Relaxed structures: P63/mmc TaS2(0001) on P4/nbm BaAl2Te4(100)

12 cells of TaS2(0001) on 2 of BaAl2Te4(100), with [11-20] along [001]; the film is strained by +1.1% and −1.0% in the plane and −0.2% along its normal. The learned potential PET-MAD placed the film on the substrate, for up to three pairs of terminations. DFT then relaxed up to 6 Å on each side of the interface, with the rest of the substrate held and the rest of the film rigid, and the same atoms of each slab alone.

The interface (20 Al, 10 Ba, 48 S, 24 Ta and 40 Te atoms), relaxed in r2SCAN+rVV10:
142
Lattice="6.7176 0 0 0 17.0857 0 0 0 46.08" pbc="T T F"
Te 1.679 2.79 7.031
Te 5.042 5.761 7.03
Te 1.679 11.333 7.031
Te 5.042 14.304 7.03
Al 3.36 4.275 8.418
Al 6.717 4.273 8.391
Al 3.36 12.818 8.418
Al 6.717 12.816 8.391
Ba 6.716 0 8.64
Ba 6.716 8.543 8.64
Te 5.037 2.844 9.874
Te 1.68 5.702 9.875
Te 5.037 11.387 9.874
Te 1.68 14.245 9.875
Te 1.693 1.444 11.342
Te 5.026 7.101 11.34
Te 1.693 9.986 11.342
Te 5.026 15.644 11.34
Al 0 0 12.765
Al 3.359 0 12.765
Ba 0 4.271 12.765
Al 0 8.543 12.765
Al 3.359 8.543 12.765
Ba 0 12.814 12.765
Te 5.028 1.436 14.201
Te 1.69 7.107 14.201
Te 5.028 9.979 14.201
Te 1.69 15.65 14.201
Te 1.69 2.836 15.6
Te 5.028 5.707 15.6
Te 1.69 11.378 15.6
Te 5.028 14.25 15.6
Ba 0 0 17.036
Al 0 4.271 17.036
Al 3.359 4.271 17.036
Ba 0 8.543 17.036
Al 0 12.814 17.036
Al 3.359 12.814 17.036
Te 5.028 2.836 18.472
Te 1.69 5.707 18.472
Te 5.028 11.378 18.472
Te 1.69 14.25 18.472
Te 1.69 1.436 19.872
Te 5.028 7.107 19.872
Te 1.69 9.979 19.872
Te 5.028 15.65 19.872
Al 0 0 21.308
Al 3.359 0 21.308
Ba 0 4.271 21.308
Al 0 8.543 21.308
Al 3.359 8.543 21.308
Ba 0 12.814 21.308
Te 5.03 1.433 22.741
Te 1.689 7.109 22.74
Te 5.027 9.98 22.735
Te 1.691 15.653 22.739
Te 1.68 2.798 24.126
Te 5.041 5.739 24.125
Te 1.673 11.348 24.099
Te 5.05 14.298 24.106
Al 3.361 4.268 25.522
Ba 6.708 8.56 25.528
Al 0.004 12.819 25.548
Al 3.36 12.823 25.485
Ba 0.005 17.078 25.545
Al 0.007 4.275 25.56
Te 5.031 2.796 26.907
Te 1.702 5.771 26.888
Te 5.009 11.363 26.886
Te 1.71 14.268 26.914
S 0.387 1.623 29.984
S 3.733 1.625 30.023
S 5.433 4.481 30.047
S 3.748 7.336 30.02
S 2.062 10.162 29.987
S 0.379 13.006 30.017
S 3.732 13.004 30.016
S 5.42 15.891 29.982
S 2.065 4.474 30.059
S 0.374 7.33 30.056
S 5.424 10.145 30.067
S 2.062 15.884 30.054
Ta 2.054 0.736 31.594
Ta 5.432 0.736 31.559
Ta 0.393 3.491 31.584
Ta 3.737 3.525 31.595
Ta 2.092 6.392 31.586
Ta 5.385 6.355 31.594
Ta 0.414 9.272 31.606
Ta 3.709 9.261 31.591
Ta 2.048 12.037 31.567
Ta 5.428 12.089 31.588
Ta 0.341 14.905 31.558
Ta 3.785 14.893 31.554
S 3.749 1.613 33.146
S 2.051 4.482 33.14
S 5.432 4.47 33.147
S 0.374 7.323 33.119
S 3.744 7.341 33.142
S 5.415 10.165 33.144
S 0.393 13.026 33.13
S 3.725 13.02 33.124
S 2.063 15.858 33.09
S 5.416 15.888 33.1
S 0.374 1.613 33.152
S 2.068 10.183 33.166
S 2.132 2.538 36.133
S 5.491 2.538 36.133
S 0.453 5.386 36.133
S 3.812 5.386 36.133
S 2.132 8.234 36.133
S 5.491 8.234 36.133
S 0.453 11.081 36.133
S 3.812 11.081 36.133
S 2.132 13.929 36.133
S 5.491 13.929 36.133
S 0.453 16.776 36.133
S 3.812 16.776 36.133
Ta 2.13 0.629 37.678
Ta 5.489 0.629 37.678
Ta 0.451 3.477 37.678
Ta 3.81 3.477 37.678
Ta 2.13 6.324 37.678
Ta 5.489 6.324 37.678
Ta 0.451 9.172 37.678
Ta 3.81 9.172 37.678
Ta 2.13 12.02 37.678
Ta 5.489 12.02 37.678
Ta 0.451 14.867 37.678
Ta 3.81 14.867 37.678
S 2.128 2.534 39.237
S 5.487 2.534 39.237
S 0.448 5.381 39.237
S 3.807 5.381 39.237
S 2.128 8.229 39.237
S 5.487 8.229 39.237
S 0.448 11.076 39.237
S 3.807 11.076 39.237
S 2.128 13.924 39.237
S 5.487 13.924 39.237
S 0.448 16.772 39.237
S 3.807 16.772 39.237

The strained slab of P63/mmc TaS2(0001) alone (48 S and 24 Ta atoms), relaxed in r2SCAN+rVV10:
72
Lattice="6.7176 0 0 0 17.0857 0 0 0 22.4" pbc="T T F"
S 0.392 1.635 6.609
S 3.75 1.635 6.608
S 2.072 4.483 6.609
S 5.429 4.483 6.609
S 0.392 7.331 6.608
S 3.751 7.33 6.609
S 2.071 10.178 6.609
S 5.43 10.178 6.609
S 0.392 13.025 6.609
S 3.751 13.025 6.609
S 2.071 15.873 6.609
S 5.43 15.873 6.609
Ta 2.072 0.693 8.165
Ta 5.429 0.693 8.165
Ta 0.392 3.541 8.165
Ta 3.751 3.539 8.165
Ta 2.07 6.389 8.165
Ta 5.432 6.388 8.165
Ta 0.393 9.235 8.165
Ta 3.75 9.236 8.165
Ta 2.072 12.084 8.166
Ta 5.43 12.084 8.165
Ta 0.392 14.93 8.165
Ta 3.751 14.932 8.165
S 0.392 1.636 9.714
S 3.751 1.635 9.715
S 2.072 4.483 9.714
S 5.429 4.483 9.714
S 0.392 7.331 9.715
S 3.751 7.33 9.714
S 2.071 10.179 9.715
S 5.43 10.178 9.715
S 0.392 13.026 9.715
S 3.751 13.026 9.715
S 2.071 15.874 9.715
S 5.43 15.874 9.715
S 2.067 2.607 12.684
S 5.426 2.607 12.684
S 0.388 5.454 12.684
S 3.747 5.454 12.684
S 2.067 8.302 12.684
S 5.426 8.302 12.684
S 0.388 11.15 12.684
S 3.747 11.15 12.684
S 2.067 13.997 12.684
S 5.426 13.997 12.684
S 0.388 16.845 12.684
S 3.747 16.845 12.684
Ta 2.066 0.698 14.23
Ta 5.425 0.698 14.23
Ta 0.386 3.545 14.23
Ta 3.745 3.545 14.23
Ta 2.066 6.393 14.23
Ta 5.425 6.393 14.23
Ta 0.386 9.24 14.23
Ta 3.745 9.24 14.23
Ta 2.066 12.088 14.23
Ta 5.425 12.088 14.23
Ta 0.386 14.936 14.23
Ta 3.745 14.936 14.23
S 2.063 2.602 15.789
S 5.422 2.602 15.789
S 0.384 5.449 15.789
S 3.743 5.449 15.789
S 2.063 8.297 15.789
S 5.422 8.297 15.789
S 0.384 11.145 15.789
S 3.743 11.145 15.789
S 2.063 13.992 15.789
S 5.422 13.992 15.789
S 0.384 16.84 15.789
S 3.743 16.84 15.789
